Relaxed structures: Fm-3m Au(110) on P63/mmc AgAlO2(10-10)

3 cells of Au(110) on 1 of AgAlO2(10-10), with [1-10] along [1-210]; the film is strained by −0.9% and −1.3% in the plane and +1.8% along its normal. The learned potential PET-MAD placed the film on the substrate, for up to three pairs of terminations. DFT then relaxed up to 6 Å on each side of the interface, with the rest of the substrate held and the rest of the film rigid, and the same atoms of each slab alone.

The interface (Ag16Al16Au24O32), relaxed in r2SCAN+rVV10:
88
Lattice="2.8692 0 0 0 12.2236 0 0 0 44.8" pbc="T T F"
Ag 0.002 3.053 6.671
O 2.868 0.948 6.852
O 2.867 5.158 6.852
Al 1.434 0.211 7.688
Al 1.434 5.895 7.688
O 2.868 7.041 8.39
Ag 0.001 9.167 8.392
O 2.868 11.29 8.392
Ag 1.435 3.055 9.268
O 1.435 0.957 9.377
O 1.434 5.152 9.377
Al 0 6.134 10.141
Al 2.869 12.2 10.141
Ag 1.436 9.167 10.928
O 1.435 7.079 10.957
O 1.434 11.254 10.957
O 0 0.942 11.798
Ag 0.001 3.056 11.774
O 2.869 5.169 11.798
Al 1.435 0 12.619
Al 1.435 6.112 12.619
O 0 7.065 13.447
Ag 0 9.168 13.447
O 0 11.27 13.447
O 1.435 0.954 14.276
Ag 1.435 3.056 14.276
O 1.435 5.158 14.276
Al 0 0 15.104
Al 0 6.112 15.104
O 1.435 7.065 15.932
Ag 1.435 9.168 15.932
O 1.435 11.27 15.932
O 0 0.954 16.76
Ag 0 3.056 16.76
O 0 5.158 16.76
Al 1.435 0 17.589
Al 1.435 6.112 17.589
O 0 7.065 18.417
Ag 0 9.168 18.417
O 0 11.27 18.417
O 1.435 0.954 19.245
Ag 1.435 3.056 19.245
O 1.435 5.158 19.245
Al 0 0 20.073
Al 0 6.112 20.073
O 1.436 7.06 20.901
Ag 1.436 9.168 20.941
O 1.436 11.275 20.901
O 0.002 0.961 21.743
O 0.002 5.151 21.743
Ag 2.868 3.056 21.843
Al 1.438 0.015 22.535
Al 1.438 6.097 22.536
O 0.005 7.087 23.339
O 0.005 11.249 23.339
Ag 0.003 9.168 23.51
O 1.439 0.933 24.251
O 1.439 5.179 24.252
Ag 1.417 3.056 24.519
Al 0.009 6.239 24.962
Al 0.009 12.098 24.962
O 1.446 6.997 25.824
O 1.446 11.34 25.824
Ag 1.417 9.168 26.363
Au 1.645 3.052 27.357
Au 1.603 6.953 28.145
Au 1.602 11.385 28.144
Au 0.186 1.328 29.135
Au 0.186 4.784 29.128
Au 0.172 9.169 29.213
Au 1.633 3.06 30.832
Au 1.654 7.1 30.819
Au 1.654 11.241 30.819
Au 0.215 1.025 32.232
Au 0.215 5.093 32.232
Au 0.22 9.171 32.233
Au 1.654 3.059 33.704
Au 1.654 7.133 33.704
Au 1.654 11.208 33.704
Au 0.223 1.02 35.152
Au 0.223 5.094 35.152
Au 0.223 9.169 35.152
Au 1.658 3.055 36.737
Au 1.658 7.13 36.737
Au 1.658 11.204 36.737
Au 0.226 1.018 38.046
Au 0.226 5.093 38.046
Au 0.226 9.167 38.046

The strained slab of Fm-3m Au(110) alone (Au24), relaxed in r2SCAN+rVV10:
24
Lattice="2.8692 0 0 0 12.2236 0 0 0 24" pbc="T T F"
Au 1.658 3.06 6.955
Au 1.658 7.135 6.955
Au 1.658 11.209 6.955
Au 0.223 1.023 8.252
Au 0.223 5.098 8.252
Au 0.223 9.172 8.252
Au 1.655 3.061 9.828
Au 1.655 7.135 9.828
Au 1.655 11.21 9.828
Au 0.22 1.023 11.258
Au 0.22 5.098 11.258
Au 0.22 9.172 11.258
Au 1.654 3.061 12.754
Au 1.654 7.135 12.754
Au 1.654 11.21 12.754
Au 0.223 1.022 14.202
Au 0.223 5.096 14.202
Au 0.223 9.171 14.202
Au 1.659 3.057 15.787
Au 1.659 7.131 15.787
Au 1.659 11.206 15.787
Au 0.226 1.02 17.096
Au 0.226 5.095 17.096
Au 0.226 9.169 17.096
